Relaxed structures from a DFT study of cyclo[CH(CH2CH3)CH2CH2CH2CH2] adsorbed on Ir(211)

They can include metastable forms and reference structures, such as a clean host or a free molecule. Learned potentials proposed many of the starting structures, and made any amorphous part.

A slab (C7H14Ir72), relaxed in rev-vdW-DF2 with the first 36 atoms held:
93
Lattice="10.5678 0 0 -2.1136 10.3543 0 0 0 27.5" pbc="T T F"
Ir 9.511 0.863 6
Ir 7.397 2.589 6
Ir 5.284 4.314 6
Ir 3.17 6.04 6
Ir 1.057 7.766 6
Ir -1.057 9.492 6
Ir 3.523 0 6.788
Ir 1.409 1.726 6.788
Ir -0.705 3.451 6.788
Ir 7.75 5.177 6.788
Ir 5.636 6.903 6.788
Ir 3.523 8.629 6.788
Ir 5.988 0.863 7.575
Ir 3.875 2.589 7.575
Ir 1.761 4.314 7.575
Ir -0.352 6.04 7.575
Ir 8.102 7.766 7.575
Ir 5.988 9.492 7.575
Ir 0 0 8.363
Ir 8.454 1.726 8.363
Ir 6.341 3.451 8.363
Ir 4.227 5.177 8.363
Ir 2.114 6.903 8.363
Ir 0 8.629 8.363
Ir 2.466 0.863 9.151
Ir 0.352 2.589 9.151
Ir 8.806 4.314 9.151
Ir 6.693 6.04 9.151
Ir 4.579 7.766 9.151
Ir 2.466 9.492 9.151
Ir 7.045 0 9.938
Ir 4.932 1.726 9.938
Ir 2.818 3.451 9.938
Ir 0.705 5.177 9.938
Ir -1.409 6.903 9.938
Ir 7.045 8.629 9.938
Ir 9.496 0.845 10.719
Ir 7.383 2.57 10.72
Ir 5.27 4.295 10.718
Ir 3.156 6.02 10.716
Ir 1.04 7.747 10.716
Ir -1.073 9.474 10.717
Ir 1.387 1.7 11.456
Ir 9.842 3.425 11.455
Ir 7.729 5.151 11.455
Ir 5.616 6.877 11.454
Ir 3.501 8.602 11.454
Ir 1.388 10.329 11.454
Ir 5.994 0.871 12.253
Ir 3.874 2.598 12.26
Ir 1.764 4.319 12.264
Ir -0.345 6.043 12.26
Ir 8.111 7.769 12.257
Ir 5.995 9.498 12.253
Ir 4.231 5.18 13.143
Ir 2.116 6.904 13.133
Ir 0.002 8.632 13.138
Ir 10.566 0.001 13.156
Ir 8.455 1.726 13.153
Ir 6.342 3.45 13.154
Ir 2.456 0.843 13.776
Ir 0.341 2.573 13.777
Ir 8.793 4.301 13.776
Ir 6.679 6.026 13.775
Ir 4.567 7.754 13.777
Ir 2.457 9.476 13.779
Ir 4.877 1.643 14.498
Ir 2.779 3.378 14.508
Ir 0.649 5.116 14.512
Ir 9.092 6.844 14.508
Ir 6.978 8.556 14.498
Ir 4.871 10.28 14.499
H 1.266 5.896 16.235
H 3.69 6.276 16.423
H -0.658 7.609 16.39
H 3.124 3.925 16.459
H 1.798 8.269 16.514
C 3.137 5.926 17.311
C 1.648 6.262 17.269
C 1.298 7.738 17.346
C -0.193 8.039 17.323
H -0.398 9.118 17.287
C 3.167 4.41 17.491
H 1.347 3.223 17.791
H 4.101 4.025 17.924
H -0.034 5.141 18.156
H 3.582 6.422 18.194
H -0.732 7.597 18.173
C 1.89 4.043 18.282
C 1.036 5.334 18.324
H 1.738 8.143 18.278
H 2.139 3.697 19.296
H 1.127 5.828 19.308

A slab (C7H14Ir72), relaxed in rev-vdW-DF2 with the first 36 atoms held:
93
Lattice="10.5678 0 0 -2.1136 10.3543 0 0 0 27.5" pbc="T T F"
Ir 9.511 0.863 6
Ir 7.397 2.589 6
Ir 5.284 4.314 6
Ir 3.17 6.04 6
Ir 1.057 7.766 6
Ir -1.057 9.492 6
Ir 3.523 0 6.788
Ir 1.409 1.726 6.788
Ir -0.705 3.451 6.788
Ir 7.75 5.177 6.788
Ir 5.636 6.903 6.788
Ir 3.523 8.629 6.788
Ir 5.988 0.863 7.575
Ir 3.875 2.589 7.575
Ir 1.761 4.314 7.575
Ir -0.352 6.04 7.575
Ir 8.102 7.766 7.575
Ir 5.988 9.492 7.575
Ir 0 0 8.363
Ir 8.454 1.726 8.363
Ir 6.341 3.451 8.363
Ir 4.227 5.177 8.363
Ir 2.114 6.903 8.363
Ir 0 8.629 8.363
Ir 2.466 0.863 9.151
Ir 0.352 2.589 9.151
Ir 8.806 4.314 9.151
Ir 6.693 6.04 9.151
Ir 4.579 7.766 9.151
Ir 2.466 9.492 9.151
Ir 7.045 0 9.938
Ir 4.932 1.726 9.938
Ir 2.818 3.451 9.938
Ir 0.705 5.177 9.938
Ir -1.409 6.903 9.938
Ir 7.045 8.629 9.938
Ir 9.497 0.844 10.718
Ir 7.383 2.569 10.717
Ir 5.268 4.296 10.717
Ir 3.154 6.022 10.718
Ir 1.042 7.748 10.719
Ir -1.071 9.473 10.719
Ir 1.388 1.699 11.454
Ir 9.843 3.426 11.454
Ir 7.728 5.151 11.453
Ir 5.615 6.878 11.454
Ir 3.5 8.603 11.455
Ir 1.388 10.328 11.455
Ir 5.989 0.868 12.267
Ir 3.882 2.591 12.262
Ir 1.771 4.317 12.257
Ir -0.346 6.047 12.252
Ir 8.107 7.774 12.252
Ir 5.987 9.502 12.259
Ir 8.458 1.729 13.141
Ir 6.342 3.454 13.143
Ir 4.23 5.181 13.141
Ir 0 -0.001 13.155
Ir 2.112 6.903 13.155
Ir 0 8.629 13.153
Ir 2.449 0.848 13.776
Ir 0.337 2.575 13.775
Ir 8.794 4.303 13.775
Ir 6.684 6.024 13.777
Ir 4.57 7.747 13.775
Ir 2.453 9.472 13.777
Ir 4.878 1.665 14.507
Ir 2.751 3.397 14.506
Ir 0.636 5.106 14.497
Ir 9.098 6.828 14.498
Ir 6.991 8.545 14.497
Ir 4.893 10.281 14.507
H 7.343 0.498 16.43
H 5.244 2.132 16.399
H 3.483 4.017 16.421
H 8.664 2.467 16.486
H 6.781 3.925 16.474
C 8.037 2.344 17.383
C 6.809 3.293 17.375
H 4.574 5.044 17.367
C 7.464 0.922 17.485
C 5.566 2.392 17.483
C 3.814 4.256 17.474
H 5.407 0.233 17.918
H 8.115 0.2 17.997
H 2.935 4.67 17.986
C 6.077 1.087 18.094
H 3.545 2.246 18.218
C 4.345 3.003 18.154
H 6.835 3.975 18.242
H 8.682 2.549 18.252
H 6.17 1.223 19.189
H 4.629 3.249 19.195

A slab (C7H14Ir72), relaxed in rev-vdW-DF2 with the first 36 atoms held:
93
Lattice="10.5678 0 0 -2.1136 10.3543 0 0 0 27.5" pbc="T T F"
Ir 9.511 0.863 6
Ir 7.397 2.589 6
Ir 5.284 4.314 6
Ir 3.17 6.04 6
Ir 1.057 7.766 6
Ir -1.057 9.492 6
Ir 3.523 0 6.788
Ir 1.409 1.726 6.788
Ir -0.705 3.451 6.788
Ir 7.75 5.177 6.788
Ir 5.636 6.903 6.788
Ir 3.523 8.629 6.788
Ir 5.988 0.863 7.575
Ir 3.875 2.589 7.575
Ir 1.761 4.314 7.575
Ir -0.352 6.04 7.575
Ir 8.102 7.766 7.575
Ir 5.988 9.492 7.575
Ir 0 0 8.363
Ir 8.454 1.726 8.363
Ir 6.341 3.451 8.363
Ir 4.227 5.177 8.363
Ir 2.114 6.903 8.363
Ir 0 8.629 8.363
Ir 2.466 0.863 9.151
Ir 0.352 2.589 9.151
Ir 8.806 4.314 9.151
Ir 6.693 6.04 9.151
Ir 4.579 7.766 9.151
Ir 2.466 9.492 9.151
Ir 7.045 0 9.938
Ir 4.932 1.726 9.938
Ir 2.818 3.451 9.938
Ir 0.705 5.177 9.938
Ir -1.409 6.903 9.938
Ir 7.045 8.629 9.938
Ir 9.496 0.845 10.719
Ir 7.383 2.571 10.719
Ir 5.27 4.295 10.718
Ir 3.156 6.021 10.717
Ir 1.041 7.747 10.717
Ir -1.073 9.474 10.717
Ir 1.387 1.7 11.454
Ir 9.842 3.426 11.455
Ir 7.729 5.151 11.455
Ir 5.616 6.877 11.454
Ir 3.501 8.602 11.453
Ir 1.388 10.329 11.454
Ir 5.994 0.871 12.252
Ir 3.876 2.599 12.257
Ir 1.762 4.322 12.262
Ir -0.347 6.042 12.267
Ir 8.112 7.767 12.259
Ir 5.996 9.498 12.252
Ir 4.23 5.181 13.141
Ir 2.116 6.905 13.142
Ir 0.002 8.633 13.14
Ir -0.001 0 13.155
Ir 8.455 1.726 13.153
Ir 6.341 3.451 13.155
Ir 2.456 0.846 13.775
Ir 0.342 2.57 13.776
Ir 8.791 4.299 13.777
Ir 6.677 6.027 13.775
Ir 4.566 7.754 13.777
Ir 2.457 9.477 13.775
Ir 4.875 1.645 14.497
Ir 2.778 3.376 14.506
Ir 0.657 5.113 14.508
Ir 9.096 6.851 14.508
Ir 6.974 8.559 14.497
Ir 4.871 10.28 14.498
H 3.26 4.237 16.413
H 1.071 5.601 16.39
H -0.942 7.336 16.414
H 2.514 7.468 16.429
H 0.719 9.032 16.46
H 4.057 5.535 17.316
C 1.902 7.378 17.34
C 0.728 8.392 17.356
C 3.441 4.634 17.453
C 1.268 5.981 17.468
C -0.55 7.549 17.468
H -0.814 5.399 17.924
H 4.033 3.87 17.975
H -1.387 8.046 17.977
C 2.116 4.916 18.146
C -0.109 6.228 18.087
H 1.535 3.983 18.233
H 2.579 7.545 18.196
H 0.806 9.065 18.225
H 2.314 5.26 19.18
H 0.014 6.357 19.179

A slab (C7H14Ir72), relaxed in rev-vdW-DF2 with the first 36 atoms held:
93
Lattice="10.5678 0 0 -2.1136 10.3543 0 0 0 27.5" pbc="T T F"
Ir 9.511 0.863 6
Ir 7.397 2.589 6
Ir 5.284 4.314 6
Ir 3.17 6.04 6
Ir 1.057 7.766 6
Ir -1.057 9.492 6
Ir 3.523 0 6.788
Ir 1.409 1.726 6.788
Ir -0.705 3.451 6.788
Ir 7.75 5.177 6.788
Ir 5.636 6.903 6.788
Ir 3.523 8.629 6.788
Ir 5.988 0.863 7.575
Ir 3.875 2.589 7.575
Ir 1.761 4.314 7.575
Ir -0.352 6.04 7.575
Ir 8.102 7.766 7.575
Ir 5.988 9.492 7.575
Ir 0 0 8.363
Ir 8.454 1.726 8.363
Ir 6.341 3.451 8.363
Ir 4.227 5.177 8.363
Ir 2.114 6.903 8.363
Ir 0 8.629 8.363
Ir 2.466 0.863 9.151
Ir 0.352 2.589 9.151
Ir 8.806 4.314 9.151
Ir 6.693 6.04 9.151
Ir 4.579 7.766 9.151
Ir 2.466 9.492 9.151
Ir 7.045 0 9.938
Ir 4.932 1.726 9.938
Ir 2.818 3.451 9.938
Ir 0.705 5.177 9.938
Ir -1.409 6.903 9.938
Ir 7.045 8.629 9.938
Ir 9.496 0.845 10.718
Ir 7.385 2.568 10.716
Ir 5.269 4.295 10.717
Ir 3.152 6.023 10.716
Ir 1.042 7.748 10.718
Ir -1.071 9.473 10.72
Ir 1.388 1.698 11.455
Ir 9.843 3.425 11.455
Ir 7.729 5.151 11.455
Ir 5.614 6.877 11.454
Ir 3.501 8.604 11.454
Ir 1.387 10.328 11.456
Ir 5.985 0.874 12.264
Ir 3.878 2.592 12.261
Ir 1.774 4.312 12.263
Ir -0.346 6.047 12.253
Ir 8.107 7.773 12.253
Ir 5.994 9.499 12.253
Ir 6.342 3.454 13.135
Ir 4.231 5.18 13.133
Ir 0 -0.001 13.153
Ir 8.456 1.725 13.152
Ir 2.113 6.903 13.155
Ir -0.001 8.63 13.151
Ir 2.452 0.85 13.777
Ir 0.338 2.573 13.776
Ir 8.793 4.301 13.779
Ir 6.684 6.031 13.778
Ir 4.57 7.75 13.777
Ir 2.455 9.47 13.775
Ir 4.894 1.652 14.507
Ir 2.756 3.405 14.513
Ir 0.635 5.108 14.497
Ir 9.1 6.83 14.499
Ir 6.984 8.557 14.501
Ir 4.878 10.272 14.498
H 5.955 4.808 16.102
H 7.913 3.581 16.245
H 3.591 4.038 16.229
H 5.136 2.175 16.421
H 4.023 6.372 16.942
H 7.338 1.445 17.127
C 7.433 3.661 17.239
C 6.206 4.6 17.163
H 2.311 5.977 17.192
C 3.644 4.266 17.355
C 5.386 2.37 17.526
C 3.333 5.746 17.529
H 6.383 5.576 17.637
C 6.899 2.282 17.697
H 2.87 3.637 17.824
C 5.034 3.831 17.802
H 8.204 4.041 17.923
H 4.801 1.63 18.09
H 3.42 6.037 18.588
H 7.133 2.104 18.76
H 5.076 3.966 18.905

A slab (C7H14Ir72), relaxed in rev-vdW-DF2 with the first 36 atoms held:
93
Lattice="10.5678 0 0 -2.1136 10.3543 0 0 0 27.5" pbc="T T F"
Ir 9.511 0.863 6
Ir 7.397 2.589 6
Ir 5.284 4.314 6
Ir 3.17 6.04 6
Ir 1.057 7.766 6
Ir -1.057 9.492 6
Ir 3.523 0 6.788
Ir 1.409 1.726 6.788
Ir -0.705 3.451 6.788
Ir 7.75 5.177 6.788
Ir 5.636 6.903 6.788
Ir 3.523 8.629 6.788
Ir 5.988 0.863 7.575
Ir 3.875 2.589 7.575
Ir 1.761 4.314 7.575
Ir -0.352 6.04 7.575
Ir 8.102 7.766 7.575
Ir 5.988 9.492 7.575
Ir 0 0 8.363
Ir 8.454 1.726 8.363
Ir 6.341 3.451 8.363
Ir 4.227 5.177 8.363
Ir 2.114 6.903 8.363
Ir 0 8.629 8.363
Ir 2.466 0.863 9.151
Ir 0.352 2.589 9.151
Ir 8.806 4.314 9.151
Ir 6.693 6.04 9.151
Ir 4.579 7.766 9.151
Ir 2.466 9.492 9.151
Ir 7.045 0 9.938
Ir 4.932 1.726 9.938
Ir 2.818 3.451 9.938
Ir 0.705 5.177 9.938
Ir -1.409 6.903 9.938
Ir 7.045 8.629 9.938
Ir 9.495 0.845 10.719
Ir 7.382 2.571 10.717
Ir 5.269 4.296 10.719
Ir 3.155 6.022 10.719
Ir 1.042 7.746 10.719
Ir -1.071 9.472 10.718
Ir 1.388 1.7 11.453
Ir 9.842 3.426 11.453
Ir 7.728 5.151 11.455
Ir 5.614 6.876 11.455
Ir 3.501 8.603 11.453
Ir 1.388 10.328 11.454
Ir 5.995 0.869 12.253
Ir 3.88 2.595 12.253
Ir 1.767 4.322 12.253
Ir -0.356 6.053 12.264
Ir 8.103 7.769 12.267
Ir 6 9.489 12.263
Ir 0.005 0.003 13.14
Ir 0.002 8.634 13.148
Ir 8.453 1.724 13.152
Ir 6.339 3.451 13.152
Ir 4.226 5.176 13.153
Ir 2.112 6.902 13.152
Ir 2.456 0.853 13.776
Ir 0.342 2.572 13.775
Ir 8.796 4.291 13.774
Ir 6.678 6.023 13.776
Ir 4.561 7.75 13.775
Ir 2.451 9.477 13.775
Ir 4.871 1.651 14.5
Ir 2.757 3.377 14.5
Ir 0.651 5.092 14.497
Ir 9.121 6.822 14.507
Ir 6.987 8.582 14.504
Ir 4.856 10.288 14.496
H 9.844 1.034 16.33
H 7.293 8.909 16.361
H 9.029 6.892 16.548
H 7.011 5.804 17.022
C 9.723 1.071 17.425
H 5.473 7.613 17.358
H 7.825 0.031 17.518
C 7.25 8.894 17.526
H -1.112 9.088 17.458
C 8.734 7.01 17.644
H 9.268 2.042 17.671
H 0.16 1.045 17.874
C 7.308 6.458 17.856
C 6.738 10.27 17.914
C 6.391 7.703 17.957
C 8.666 8.505 17.952
H -1.047 6.467 18.186
H 7.257 5.85 18.771
H 6.081 7.871 19.004
H 8.756 8.671 19.043
H 6.648 10.296 19.017
